Relaxed structures: Fm-3m NaBr(110) on P4/mmm K2PtCl4(201)

3 cells of NaBr(110) on 1 of K2PtCl4(201), with [1-1-2] along [010]; the film is strained by +4.7% and −3.3% in the plane and −0.6% along its normal. The learned potential PET-MAD placed the film on the substrate, for up to three pairs of terminations. DFT then relaxed up to 6 Å on each side of the interface, with the rest of the substrate held and the rest of the film rigid, and the same atoms of each slab alone.

The interface (27 Br, 28 Cl, 14 K, 27 Na and 7 Pt atoms), relaxed in r2SCAN+rVV10:
103
Lattice="6.9727 0 0 0 10.6859 0 0 0 50.4" pbc="T T F"
Cl 1.605 6.821 6.592
Cl 5.354 6.829 6.585
K 3.475 9.149 6.589
Pt 6.966 7.907 7.821
Cl 1.644 9.004 9.045
Cl 5.318 9.01 9.045
K 3.485 6.173 9.111
Cl 1.653 3.598 9.268
Cl 5.32 3.599 9.267
K 0.002 1.024 9.39
Pt 0 4.665 10.499
Cl 1.641 5.766 11.722
Cl 5.33 5.767 11.725
K 3.484 3.175 11.847
K 0.001 8.47 11.826
Cl 1.654 0.513 11.942
Cl 5.318 0.518 11.939
Pt 0 1.586 13.163
Cl 1.636 2.654 14.403
Cl 5.336 2.654 14.403
K 3.486 0.052 14.484
K 0 5.395 14.484
Cl 1.636 8.136 14.565
Cl 5.336 8.136 14.565
Pt 0 9.204 15.805
Cl 1.636 10.272 17.045
Cl 5.336 10.272 17.045
K 0 2.327 17.126
K 3.486 7.67 17.126
Cl 1.636 5.068 17.207
Cl 5.336 5.068 17.207
Pt 0 6.136 18.447
Cl 1.645 7.217 19.658
Cl 5.333 7.187 19.685
K 3.435 4.6 19.775
K 6.94 9.957 19.784
Cl 5.326 2.045 19.883
Cl 1.603 2.039 19.964
Pt 6.927 3.125 21.158
Cl 5.242 4.236 22.314
K 0.13 6.883 22.337
Cl 1.674 9.64 22.347
K 3.593 1.331 22.51
Cl 1.575 4.154 22.46
Cl 5.377 9.357 22.497
Pt 6.97 10.547 23.663
Cl 1.516 1.213 24.795
K 6.477 3.485 24.941
Cl 5.323 0.544 25.102
Br 6.97 6.149 26.924
Na 0.212 0.625 27.183
Na 4.807 8.127 27.24
Br 4.47 2.927 27.328
Br 2.44 9.569 27.329
Na 2.297 4.597 27.557
Na 3.506 0.868 29.169
Br 1.093 2.64 29.223
Na 5.811 4.486 29.267
Br 3.569 6.321 29.342
Na 1.205 8.002 29.279
Br 5.885 9.804 29.293
Br 0.043 6.236 31.325
Na 0.025 0.909 31.373
Br 4.659 2.676 31.363
Na 2.362 4.442 31.376
Na 4.682 8.072 31.396
Br 2.354 9.829 31.388
Na 3.517 0.908 33.437
Br 1.192 2.689 33.437
Na 5.841 4.47 33.437
Br 3.517 6.251 33.437
Na 1.192 8.032 33.437
Br 5.841 9.813 33.437
Na 0.03 0.908 35.507
Br 4.679 2.689 35.507
Na 2.354 4.47 35.507
Br 0.03 6.251 35.507
Na 4.679 8.032 35.507
Br 2.354 9.813 35.507
Na 3.517 0.908 37.578
Br 1.192 2.689 37.578
Na 5.841 4.47 37.578
Br 3.517 6.251 37.578
Na 1.192 8.032 37.578
Br 5.841 9.813 37.578
Na 0.03 0.908 39.618
Na 2.355 4.47 39.618
Na 4.679 8.032 39.618
Br 4.681 2.688 39.662
Br 0.032 6.25 39.662
Br 2.357 9.811 39.662
Br 1.198 2.687 41.686
Br 3.523 6.248 41.686
Br 5.847 9.81 41.686
Na 3.527 0.911 41.815
Na 5.851 4.473 41.815
Na 1.202 8.035 41.815
Na 0.036 0.904 43.591
Na 2.361 4.466 43.591
Na 4.685 8.028 43.591
Br 4.688 2.687 43.826
Br 0.04 6.249 43.826
Br 2.364 9.811 43.826

The strained slab of Fm-3m NaBr(110) alone (27 Br and 27 Na atoms), relaxed in r2SCAN+rVV10:
54
Lattice="6.9727 0 0 0 10.6859 0 0 0 30.24" pbc="T T F"
Br 4.684 2.686 6.806
Br 0.033 6.243 6.805
Br 2.359 9.81 6.801
Na 0.036 0.907 7.032
Na 2.36 4.464 7.031
Na 4.685 8.029 7.033
Na 3.521 0.908 8.804
Na 5.844 4.47 8.808
Na 1.193 8.027 8.799
Br 1.197 2.688 8.944
Br 3.518 6.25 8.941
Br 5.846 9.812 8.941
Na 0.035 0.907 11.014
Br 4.682 2.688 10.969
Na 2.357 4.471 11.012
Br 0.03 6.252 10.97
Na 4.68 8.033 11.011
Br 2.357 9.812 10.968
Na 3.516 0.908 13.05
Br 1.192 2.689 13.05
Na 5.84 4.47 13.05
Br 3.516 6.251 13.05
Na 1.192 8.032 13.05
Br 5.84 9.813 13.05
Na 0.03 0.908 15.121
Br 4.678 2.689 15.121
Na 2.354 4.47 15.121
Br 0.03 6.251 15.121
Na 4.678 8.032 15.121
Br 2.354 9.813 15.121
Na 3.516 0.908 17.191
Br 1.192 2.689 17.191
Na 5.84 4.47 17.191
Br 3.516 6.251 17.191
Na 1.192 8.032 17.191
Br 5.84 9.813 17.191
Na 0.03 0.908 19.231
Na 2.354 4.47 19.231
Na 4.678 8.032 19.231
Br 4.681 2.688 19.275
Br 0.032 6.25 19.275
Br 2.356 9.812 19.275
Br 1.198 2.687 21.299
Br 3.522 6.249 21.299
Br 5.847 9.811 21.299
Na 3.526 0.911 21.428
Na 5.851 4.473 21.428
Na 1.202 8.035 21.428
Na 0.036 0.904 23.204
Na 2.36 4.466 23.204
Na 4.684 8.028 23.204
Br 4.688 2.688 23.439
Br 0.04 6.25 23.439
Br 2.364 9.812 23.439
